Relaxed surfaces of Ni3GaB2 (C2/m)

Miller indices refer to the conventional cell with roughly a = 9.6 Å, b = 2.9 Å, c = 8.2 Å, beta = 101.3°. A slab's termination, or an adsorbate's site, needn't be the most stable one. Unless it was free, the lattice is the bulk crystal's, which may come from another functional.

A (001) slab (8 B, 4 Ga and 12 Ni atoms), relaxed in r2SCAN:
24
Lattice="2.8895 0 0 -1.4447 4.7561 0 0 0 29.7149" pbc="T T F"
Ga 0 2.212 6.964
Ni 1.445 0.549 8.471
Ni 1.445 3.097 8.745
B 0 1.787 9.317
B 0 0.043 9.849
Ni 0 3.443 10.771
Ni 1.445 1.307 10.859
B 1.445 4.693 11.693
B 1.445 2.948 12.252
Ni 0 1.632 12.9
Ni 0 4.228 13.175
Ga 1.445 2.673 14.622
Ga 0 0.446 15.093
Ni 0 3.647 16.54
Ni 1.445 1.487 16.815
B 0 0.172 17.463
B 1.445 3.183 18.022
Ni 0 1.812 18.856
Ni 0 4.432 18.943
B 1.445 3.076 19.866
B 1.445 1.332 20.398
Ni 0 0.023 20.97
Ni 0 2.57 21.244
Ga 1.445 0.907 22.751

A (001) slab with H added as an adsorbate (24 B, 12 Ga, 1 H and 36 Ni atoms), relaxed in r2SCAN with the first 36 atoms held:
73
Lattice="-4.3342 4.7561 0 -4.3342 -4.7561 0 0 0 29.7149" pbc="T T F"
Ga -4.334 -2.544 5.714
Ga -5.779 2.212 5.714
Ga -2.89 2.212 5.714
Ni -7.224 0.549 7.221
Ni -4.334 0.549 7.221
Ni -1.445 0.549 7.221
Ni -5.779 -1.659 7.495
Ni -2.89 -1.659 7.495
Ni -4.334 3.097 7.495
B -4.334 -2.969 8.067
B -5.779 1.787 8.067
B -2.89 1.787 8.067
B -4.334 -4.713 8.599
B -5.779 0.043 8.599
B -2.89 0.043 8.599
Ni -7.224 -1.313 9.521
Ni -4.334 -1.313 9.521
Ni -1.445 -1.313 9.521
Ni -7.224 1.307 9.609
Ni -4.334 1.307 9.609
Ni -1.445 1.307 9.609
B -5.779 -0.063 10.443
B -2.89 -0.063 10.443
B -4.334 4.693 10.443
B -5.779 -1.808 11.002
B -2.89 -1.808 11.002
B -4.334 2.948 11.002
Ni -4.334 -3.124 11.65
Ni -5.779 1.632 11.65
Ni -2.89 1.632 11.65
Ni -7.224 -0.528 11.925
Ni -4.334 -0.528 11.925
Ni -1.445 -0.528 11.925
Ga -5.779 -2.083 13.372
Ga -2.89 -2.083 13.372
Ga -4.334 2.673 13.372
Ga -4.338 -4.311 13.839
Ga -5.779 0.445 13.846
Ga -2.886 0.445 13.839
Ni -7.222 -1.109 15.29
Ni -4.336 -1.109 15.29
Ni -1.445 -1.117 15.289
Ni -7.233 1.482 15.564
Ni -4.325 1.482 15.564
Ni -1.445 1.487 15.567
B -4.343 -4.586 16.205
B -5.779 0.163 16.22
B -2.881 0.17 16.205
B -2.894 -1.583 16.749
B -4.33 3.173 16.749
B -5.779 -1.568 16.801
Ni -4.351 -2.952 17.616
Ni -5.779 1.805 17.592
Ni -2.873 1.804 17.616
Ni -7.259 -0.328 17.694
Ni -4.3 -0.328 17.694
Ni -1.445 -0.334 17.695
B -5.779 -1.709 18.646
B -2.904 -1.684 18.582
B -4.32 3.072 18.582
B -7.223 1.311 19.111
B -4.335 1.311 19.111
B -1.445 1.354 19.267
Ni -5.779 0.01 19.643
Ni -4.347 -4.735 19.762
Ni -2.877 0.022 19.762
Ni -4.258 -2.199 19.996
Ni -5.779 2.592 19.957
Ni -2.966 2.557 19.996
Ga -7.141 0.893 21.464
Ga -4.417 0.893 21.464
Ga -1.445 -0.439 21.631
H -1.445 -0.199 23.152

A (001) slab with H added as an adsorbate (24 B, 12 Ga, 1 H and 36 Ni atoms), relaxed in r2SCAN with the first 36 atoms held:
73
Lattice="-4.3342 4.7561 0 -4.3342 -4.7561 0 0 0 29.7149" pbc="T T F"
Ga -4.334 -2.544 5.714
Ga -5.779 2.212 5.714
Ga -2.89 2.212 5.714
Ni -7.224 0.549 7.221
Ni -4.334 0.549 7.221
Ni -1.445 0.549 7.221
Ni -5.779 -1.659 7.495
Ni -2.89 -1.659 7.495
Ni -4.334 3.097 7.495
B -4.334 -2.969 8.067
B -5.779 1.787 8.067
B -2.889 1.787 8.067
B -4.334 -4.713 8.599
B -5.779 0.043 8.599
B -2.889 0.043 8.599
Ni -7.224 -1.313 9.521
Ni -4.334 -1.313 9.521
Ni -1.445 -1.313 9.521
Ni -7.223 1.307 9.609
Ni -4.334 1.307 9.609
Ni -1.445 1.307 9.609
B -5.779 -0.063 10.443
B -2.89 -0.063 10.443
B -4.334 4.693 10.443
B -5.779 -1.808 11.002
B -2.889 -1.808 11.002
B -4.334 2.948 11.002
Ni -4.334 -3.124 11.65
Ni -5.779 1.632 11.65
Ni -2.89 1.632 11.65
Ni -7.223 -0.528 11.925
Ni -4.334 -0.528 11.925
Ni -1.445 -0.528 11.925
Ga -5.779 -2.083 13.372
Ga -2.89 -2.083 13.372
Ga -4.334 2.673 13.372
Ga -4.333 -4.312 13.841
Ga -5.78 0.444 13.841
Ga -2.889 0.447 13.843
Ni -7.224 -1.117 15.289
Ni -4.342 -1.111 15.284
Ni -1.437 -1.111 15.284
Ni -7.224 1.478 15.562
Ni -4.334 1.483 15.569
Ni -1.445 1.483 15.569
B -4.336 -4.595 16.213
B -5.778 0.161 16.213
B -2.889 0.172 16.206
B -2.889 -1.578 16.726
B -5.779 -1.578 16.781
B -4.333 3.178 16.781
Ni -4.344 -2.958 17.609
Ni -5.769 1.798 17.609
Ni -2.89 1.806 17.623
Ni -7.223 -0.332 17.69
Ni -4.315 -0.33 17.703
Ni -1.463 -0.33 17.703
B -2.889 -1.705 18.515
B -5.771 -1.697 18.618
B -4.342 3.059 18.618
B -7.224 1.29 19.141
B -4.342 1.32 19.17
B -1.437 1.32 19.17
Ni -8.648 0.01 19.719
Ni -5.799 0.01 19.719
Ni -2.889 -0.015 19.789
Ni -4.259 -2.181 19.972
Ni -5.855 2.575 19.972
Ni -2.889 2.574 20.038
H -2.89 -1.376 20.824
Ga -4.436 1.014 21.525
Ga -1.343 1.014 21.525
Ga -7.223 -0.212 21.723

A (001) slab with CH3 added as an adsorbate (24 B, 1 C, 12 Ga, 3 H and 36 Ni atoms), relaxed in r2SCAN with the first 36 atoms held:
76
Lattice="-4.3342 4.7561 0 -4.3342 -4.7561 0 0 0 29.7149" pbc="T T F"
Ga -4.334 -2.544 5.714
Ga -5.779 2.212 5.714
Ga -2.89 2.212 5.714
Ni -7.224 0.549 7.221
Ni -4.334 0.549 7.221
Ni -1.445 0.549 7.221
Ni -5.779 -1.659 7.495
Ni -2.89 -1.659 7.495
Ni -4.334 3.097 7.495
B -4.334 -2.969 8.067
B -5.779 1.787 8.067
B -2.889 1.787 8.067
B -4.334 -4.713 8.599
B -5.779 0.043 8.599
B -2.889 0.043 8.599
Ni -7.224 -1.313 9.521
Ni -4.334 -1.313 9.521
Ni -1.445 -1.313 9.521
Ni -7.223 1.307 9.609
Ni -4.334 1.307 9.609
Ni -1.445 1.307 9.609
B -5.779 -0.063 10.443
B -2.89 -0.063 10.443
B -4.334 4.693 10.443
B -5.779 -1.808 11.002
B -2.889 -1.808 11.002
B -4.334 2.948 11.002
Ni -4.334 -3.124 11.65
Ni -5.779 1.632 11.65
Ni -2.89 1.632 11.65
Ni -7.223 -0.528 11.925
Ni -4.334 -0.528 11.925
Ni -1.445 -0.528 11.925
Ga -5.779 -2.083 13.372
Ga -2.89 -2.083 13.372
Ga -4.334 2.673 13.372
Ga -4.338 -4.311 13.839
Ga -5.779 0.445 13.846
Ga -2.886 0.445 13.839
Ni -7.223 -1.108 15.289
Ni -4.336 -1.108 15.289
Ni -1.445 -1.116 15.289
Ni -7.234 1.482 15.563
Ni -4.325 1.482 15.564
Ni -1.445 1.487 15.567
B -4.344 -4.586 16.206
B -5.779 0.164 16.219
B -2.88 0.17 16.206
B -2.894 -1.583 16.749
B -4.331 3.173 16.749
B -5.779 -1.567 16.799
Ni -4.353 -2.95 17.617
Ni -5.78 1.806 17.591
Ni -2.871 1.807 17.616
Ni -7.261 -0.326 17.691
Ni -4.297 -0.326 17.69
Ni -1.445 -0.336 17.701
B -5.779 -1.708 18.644
B -2.907 -1.684 18.583
B -4.318 3.073 18.583
B -7.227 1.312 19.116
B -4.332 1.312 19.116
B -1.446 1.353 19.263
Ni -5.779 0.014 19.632
Ni -4.35 -4.735 19.77
Ni -2.875 0.021 19.769
Ni -5.779 2.594 19.95
Ni -4.263 -2.199 19.998
Ni -2.962 2.557 19.997
Ga -7.126 0.895 21.464
Ga -4.431 0.892 21.465
Ga -1.446 -0.465 21.651
C -1.438 -0.257 23.593
H -1.433 0.801 23.852
H -2.326 -0.73 24.011
H -4.881 4.024 24.002

A (001) slab (24 B, 12 Ga and 36 Ni atoms), relaxed in r2SCAN with the first 36 atoms held:
72
Lattice="-4.3342 4.7561 0 -4.3342 -4.7561 0 0 0 29.7149" pbc="T T F"
Ga -4.334 -2.544 5.714
Ga -5.779 2.212 5.714
Ga -2.89 2.212 5.714
Ni -7.224 0.549 7.221
Ni -4.334 0.549 7.221
Ni -1.445 0.549 7.221
Ni -5.779 -1.659 7.495
Ni -2.89 -1.659 7.495
Ni -4.334 3.097 7.495
B -4.334 -2.969 8.067
B -5.779 1.787 8.067
B -2.889 1.787 8.067
B -4.334 -4.713 8.599
B -5.779 0.043 8.599
B -2.889 0.043 8.599
Ni -7.224 -1.313 9.521
Ni -4.334 -1.313 9.521
Ni -1.445 -1.313 9.521
Ni -7.223 1.307 9.609
Ni -4.334 1.307 9.609
Ni -1.445 1.307 9.609
B -5.779 -0.063 10.443
B -2.89 -0.063 10.443
B -4.334 4.693 10.443
B -5.779 -1.808 11.002
B -2.889 -1.808 11.002
B -4.334 2.948 11.002
Ni -4.334 -3.124 11.65
Ni -5.779 1.632 11.65
Ni -2.89 1.632 11.65
Ni -7.223 -0.528 11.925
Ni -4.334 -0.528 11.925
Ni -1.445 -0.528 11.925
Ga -5.779 -2.083 13.372
Ga -2.89 -2.083 13.372
Ga -4.334 2.673 13.372
Ga -4.336 -4.312 13.842
Ga -5.779 0.445 13.847
Ga -2.887 0.444 13.842
Ni -7.223 -1.11 15.29
Ni -4.334 -1.11 15.289
Ni -1.444 -1.114 15.289
Ni -7.232 1.482 15.562
Ni -4.325 1.482 15.562
Ni -1.444 1.483 15.566
B -4.338 -4.586 16.217
B -5.779 0.167 16.215
B -2.884 0.17 16.217
B -5.778 -1.574 16.787
B -2.891 -1.577 16.766
B -4.332 3.178 16.766
Ni -4.343 -2.944 17.61
Ni -5.778 1.81 17.591
Ni -2.879 1.812 17.61
Ni -7.231 -0.321 17.697
Ni -4.327 -0.32 17.696
Ni -1.443 -0.328 17.707
B -5.778 -1.691 18.636
B -2.889 -1.67 18.593
B -4.334 3.086 18.594
B -7.224 1.318 19.134
B -4.333 1.319 19.134
B -1.444 1.363 19.25
Ni -4.36 -4.723 19.743
Ni -5.778 0.024 19.69
Ni -2.863 0.034 19.739
Ni -4.271 -2.182 19.977
Ni -5.779 2.591 19.976
Ni -2.951 2.575 19.977
Ga -7.208 0.881 21.488
Ga -4.345 0.878 21.489
Ga -1.451 -0.404 21.756
